Relaxed structures from a DFT study of SiH(CH3)3 adsorbed on Co(0001)

They can include metastable forms and reference structures, such as a clean host or a free molecule. Learned potentials proposed many of the starting structures, and made any amorphous part.

A slab (C3Co64H10Si, net moment 103.9 μB), relaxed in rev-vdW-DF2 with the first 32 atoms held:
78
Lattice="9.913 0 0 -4.9565 8.5849 0 0 0 25" pbc="T T F"
Co 0 1.431 6
Co 2.478 1.431 6
Co 4.957 1.431 6
Co 7.435 1.431 6
Co -1.239 3.577 6
Co 1.239 3.577 6
Co 3.717 3.577 6
Co 6.196 3.577 6
Co -2.478 5.723 6
Co 0 5.723 6
Co 2.478 5.723 6
Co 4.957 5.723 6
Co -3.717 7.87 6
Co -1.239 7.87 6
Co 1.239 7.87 6
Co 3.717 7.87 6
Co 1.239 0.715 8.001
Co 3.717 0.715 8.001
Co 6.196 0.715 8.001
Co 8.674 0.715 8.001
Co 0 2.862 8.001
Co 2.478 2.862 8.001
Co 4.957 2.862 8.001
Co 7.435 2.862 8.001
Co -1.239 5.008 8.001
Co 1.239 5.008 8.001
Co 3.717 5.008 8.001
Co 6.196 5.008 8.001
Co -2.478 7.154 8.001
Co 0 7.154 8.001
Co 2.478 7.154 8.001
Co 4.957 7.154 8.001
Co 0.01 1.425 10.041
Co 2.489 1.424 10.043
Co 4.967 1.425 10.041
Co 7.445 1.425 10.042
Co -1.229 3.571 10.042
Co 1.249 3.571 10.04
Co 3.728 3.571 10.04
Co 6.206 3.571 10.042
Co -2.468 5.717 10.041
Co 0.011 5.717 10.04
Co 2.489 5.717 10.041
Co 4.967 5.717 10.04
Co -3.707 7.864 10.042
Co -1.229 7.864 10.042
Co 1.25 7.863 10.04
Co 3.728 7.864 10.04
Co 1.244 0.712 11.985
Co 3.727 0.712 11.985
Co 6.205 0.711 11.982
Co 8.68 0.711 11.982
Co 0.007 2.859 11.982
Co 2.486 2.861 11.98
Co 4.964 2.859 11.982
Co 7.442 2.857 11.984
Co -1.23 5.002 11.982
Co 1.247 5.004 11.984
Co 3.724 5.004 11.984
Co 6.202 5.002 11.982
Co -2.471 7.147 11.983
Co 0.01 7.148 11.979
Co 2.486 7.149 11.984
Co 4.961 7.148 11.98
H 0.913 0.835 14.516
H 4.035 0.843 14.503
H -2.479 6.724 14.532
C 0.939 0.837 15.623
C 4.02 0.843 15.611
C -2.473 6.757 15.639
H 4.946 0.351 15.948
H 0.909 1.889 15.948
H 4.05 1.894 15.936
H 0.018 0.344 15.97
H -3.361 6.207 15.985
H -1.578 6.211 15.976
Si -2.473 8.54 16.235
H -2.467 8.554 17.735

A slab (C3Co64H10Si, net moment 103.7 μB), relaxed in rev-vdW-DF2 with the first 32 atoms held:
78
Lattice="9.913 0 0 -4.9565 8.5849 0 0 0 25" pbc="T T F"
Co 0 1.431 6
Co 2.478 1.431 6
Co 4.957 1.431 6
Co 7.435 1.431 6
Co -1.239 3.577 6
Co 1.239 3.577 6
Co 3.717 3.577 6
Co 6.196 3.577 6
Co -2.478 5.723 6
Co 0 5.723 6
Co 2.478 5.723 6
Co 4.957 5.723 6
Co -3.717 7.87 6
Co -1.239 7.87 6
Co 1.239 7.87 6
Co 3.717 7.87 6
Co 1.239 0.715 8.001
Co 3.717 0.715 8.001
Co 6.196 0.715 8.001
Co 8.674 0.715 8.001
Co 0 2.862 8.001
Co 2.478 2.862 8.001
Co 4.957 2.862 8.001
Co 7.435 2.862 8.001
Co -1.239 5.008 8.001
Co 1.239 5.008 8.001
Co 3.717 5.008 8.001
Co 6.196 5.008 8.001
Co -2.478 7.154 8.001
Co 0 7.154 8.001
Co 2.478 7.154 8.001
Co 4.957 7.154 8.001
Co 2.483 1.424 10.035
Co 4.965 1.425 10.036
Co 1.24 3.569 10.038
Co 3.724 3.575 10.037
Co 6.207 3.57 10.039
Co -2.471 5.719 10.031
Co 0.007 5.72 10.032
Co 2.484 5.72 10.035
Co 4.964 5.718 10.036
Co -3.71 7.864 10.036
Co -1.232 7.866 10.036
Co 1.245 7.865 10.036
Co 3.724 7.874 10.047
Co -0.001 1.429 10.061
Co 7.448 1.429 10.06
Co -1.232 3.566 10.054
Co 1.257 0.711 11.976
Co 3.722 0.709 11.979
Co 6.186 0.712 11.977
Co -0.004 2.853 12.024
Co 2.482 2.858 11.969
Co 4.96 2.858 11.97
Co 7.447 2.853 12.023
Co -1.233 5.017 11.964
Co 1.246 5.01 11.962
Co 3.721 4.996 11.977
Co 6.199 5.011 11.963
Co 2.471 7.145 11.994
Co 4.971 7.146 11.993
Co -2.476 7.151 11.972
Co 0.007 7.152 11.972
Co 8.678 0.733 12.072
H 3.72 7.804 12.963
Si -1.236 2.301 14.228
H 1.237 2.721 14.745
H 6.215 2.821 14.727
H 0.353 4.268 14.654
H 7.169 4.328 14.657
H 7.754 0.069 15.031
C 0.278 3.215 14.959
C 7.194 3.269 14.953
H 9.536 0.055 15.053
C 8.648 0.678 15.223
H 7.342 3.224 16.048
H 0.119 3.186 16.054
H 8.639 0.986 16.285

A slab (C3Co64H10Si, net moment 103.9 μB), relaxed in rev-vdW-DF2 with the first 32 atoms held:
78
Lattice="9.913 0 0 -4.9565 8.5849 0 0 0 25" pbc="T T F"
Co 0 1.431 6
Co 2.478 1.431 6
Co 4.957 1.431 6
Co 7.435 1.431 6
Co -1.239 3.577 6
Co 1.239 3.577 6
Co 3.717 3.577 6
Co 6.196 3.577 6
Co -2.478 5.723 6
Co 0 5.723 6
Co 2.478 5.723 6
Co 4.957 5.723 6
Co -3.717 7.87 6
Co -1.239 7.87 6
Co 1.239 7.87 6
Co 3.717 7.87 6
Co 1.239 0.715 8.001
Co 3.717 0.715 8.001
Co 6.196 0.715 8.001
Co 8.674 0.715 8.001
Co 0 2.862 8.001
Co 2.478 2.862 8.001
Co 4.957 2.862 8.001
Co 7.435 2.862 8.001
Co -1.239 5.008 8.001
Co 1.239 5.008 8.001
Co 3.717 5.008 8.001
Co 6.196 5.008 8.001
Co -2.478 7.154 8.001
Co 0 7.154 8.001
Co 2.478 7.154 8.001
Co 4.957 7.154 8.001
Co 0.01 1.425 10.041
Co 2.489 1.425 10.043
Co 4.967 1.425 10.042
Co 7.446 1.425 10.04
Co -1.228 3.571 10.042
Co 1.25 3.571 10.042
Co 3.728 3.571 10.043
Co 6.207 3.571 10.041
Co -2.467 5.717 10.042
Co 0.01 5.717 10.042
Co 2.489 5.717 10.04
Co 4.967 5.717 10.04
Co -3.707 7.863 10.04
Co -1.228 7.863 10.041
Co 1.25 7.863 10.04
Co 3.728 7.863 10.041
Co 1.244 0.709 11.98
Co 3.725 0.708 11.984
Co 6.206 0.709 11.979
Co 8.682 0.71 11.984
Co 0.006 2.857 11.982
Co 2.484 2.858 11.986
Co 4.967 2.859 11.983
Co 7.444 2.857 11.982
Co -1.232 5.003 11.984
Co 1.246 5.005 11.982
Co 3.725 5.007 11.98
Co 6.204 5.005 11.982
Co -2.472 7.149 11.982
Co 0.009 7.148 11.982
Co 2.486 7.15 11.984
Co 4.964 7.15 11.984
H 3.837 0.323 14.521
H 2.25 3.01 14.498
H 5.368 3.041 14.535
C 3.82 0.347 15.628
C 2.254 3 15.606
C 5.334 3.031 15.642
H 1.331 2.494 15.93
H 2.207 4.048 15.941
H 6.258 2.545 15.991
H 5.35 4.079 15.978
H -2.028 8.374 15.952
H -0.245 8.389 15.977
Si 3.796 2.127 16.235
H 3.778 2.128 17.735

A slab (C3Co64H10Si, net moment 103.4 μB), relaxed in rev-vdW-DF2 with the first 32 atoms held:
78
Lattice="9.913 0 0 -4.9565 8.5849 0 0 0 25" pbc="T T F"
Co 0 1.431 6
Co 2.478 1.431 6
Co 4.957 1.431 6
Co 7.435 1.431 6
Co -1.239 3.577 6
Co 1.239 3.577 6
Co 3.717 3.577 6
Co 6.196 3.577 6
Co -2.478 5.723 6
Co 0 5.723 6
Co 2.478 5.723 6
Co 4.957 5.723 6
Co -3.717 7.87 6
Co -1.239 7.87 6
Co 1.239 7.87 6
Co 3.717 7.87 6
Co 1.239 0.715 8.001
Co 3.717 0.715 8.001
Co 6.196 0.715 8.001
Co 8.674 0.715 8.001
Co 0 2.862 8.001
Co 2.478 2.862 8.001
Co 4.957 2.862 8.001
Co 7.435 2.862 8.001
Co -1.239 5.008 8.001
Co 1.239 5.008 8.001
Co 3.717 5.008 8.001
Co 6.196 5.008 8.001
Co -2.478 7.154 8.001
Co 0 7.154 8.001
Co 2.478 7.154 8.001
Co 4.957 7.154 8.001
Co 0.006 1.427 10.034
Co 2.484 1.427 10.035
Co -1.24 3.571 10.045
Co 1.245 3.574 10.035
Co 3.729 3.57 10.043
Co -2.472 5.72 10.038
Co 0.006 5.718 10.037
Co 2.485 5.719 10.037
Co 4.963 5.72 10.038
Co -3.711 7.866 10.035
Co -1.234 7.866 10.029
Co 1.244 7.87 10.036
Co 3.725 7.867 10.035
Co 4.967 1.428 10.05
Co 7.434 1.433 10.06
Co 6.205 3.569 10.06
Co 1.24 0.712 11.974
Co 3.712 0.708 11.964
Co 6.205 0.719 12.021
Co 8.683 0.713 11.977
Co 0.011 2.856 11.97
Co 2.476 2.859 11.973
Co 4.95 2.85 12.012
Co -1.224 5.014 11.991
Co 1.243 5.004 11.977
Co 3.721 5.008 11.972
Co 6.193 5.025 11.989
Co 2.484 7.149 11.969
Co -2.474 7.163 11.973
Co 0.002 7.15 11.962
Co 4.961 7.155 11.976
Co 7.424 2.836 12.066
H -2.455 4.305 12.955
Si 6.494 1.911 14.243
H 4.22 3.046 14.575
H 1.728 7.984 14.714
H 0.013 8.477 14.671
H 8.904 1.516 14.881
H -1.367 3.26 14.93
H 5.564 4.168 14.906
C 5.983 0.21 14.957
C 5.235 3.123 14.998
C 8.136 2.263 15.138
H 5.998 0.357 16.054
H 5.161 2.872 16.072
H 7.931 2.188 16.222

A slab (C3Co64H10Si, net moment 103.9 μB), relaxed in rev-vdW-DF2 with the first 32 atoms held:
78
Lattice="9.913 0 0 -4.9565 8.5849 0 0 0 25" pbc="T T F"
Co 0 1.431 6
Co 2.478 1.431 6
Co 4.957 1.431 6
Co 7.435 1.431 6
Co -1.239 3.577 6
Co 1.239 3.577 6
Co 3.717 3.577 6
Co 6.196 3.577 6
Co -2.478 5.723 6
Co 0 5.723 6
Co 2.478 5.723 6
Co 4.957 5.723 6
Co -3.717 7.87 6
Co -1.239 7.87 6
Co 1.239 7.87 6
Co 3.717 7.87 6
Co 1.239 0.715 8.001
Co 3.717 0.715 8.001
Co 6.196 0.715 8.001
Co 8.674 0.715 8.001
Co 0 2.862 8.001
Co 2.478 2.862 8.001
Co 4.957 2.862 8.001
Co 7.435 2.862 8.001
Co -1.239 5.008 8.001
Co 1.239 5.008 8.001
Co 3.717 5.008 8.001
Co 6.196 5.008 8.001
Co -2.478 7.154 8.001
Co 0 7.154 8.001
Co 2.478 7.154 8.001
Co 4.957 7.154 8.001
Co 0.01 1.425 10.043
Co 2.488 1.425 10.041
Co 4.966 1.426 10.04
Co 7.447 1.425 10.039
Co -1.228 3.572 10.041
Co 1.25 3.571 10.042
Co 3.728 3.571 10.044
Co 6.205 3.572 10.041
Co -2.468 5.717 10.041
Co 0.01 5.717 10.043
Co 2.489 5.716 10.041
Co 4.967 5.718 10.041
Co -3.707 7.864 10.041
Co -1.229 7.863 10.041
Co 1.249 7.862 10.039
Co 3.729 7.864 10.042
Co 1.248 0.711 11.984
Co 3.722 0.711 11.98
Co 6.202 0.71 11.972
Co 8.681 0.712 11.988
Co 0.009 2.859 11.983
Co 2.485 2.858 11.984
Co 4.964 2.858 11.987
Co 7.443 2.86 11.977
Co -1.232 5.004 11.984
Co 1.247 5.003 11.984
Co 3.725 5.005 11.984
Co 6.204 5.005 11.982
Co -2.471 7.15 11.983
Co 0.007 7.15 11.985
Co 2.487 7.147 11.979
Co 4.965 7.149 11.983
H 8.223 0.971 14.54
H 5.594 2.612 14.572
H 0.525 8.085 14.594
C 8.228 0.974 15.647
C 5.612 2.602 15.678
C 0.554 8.108 15.7
H 8.754 0.065 15.977
H 8.815 1.848 15.97
H 4.569 2.666 16.026
H 6.14 3.51 16.006
H 1.028 7.172 16.036
H -0.487 8.113 16.057
Si 6.459 1.037 16.288
H 6.484 1.047 17.787
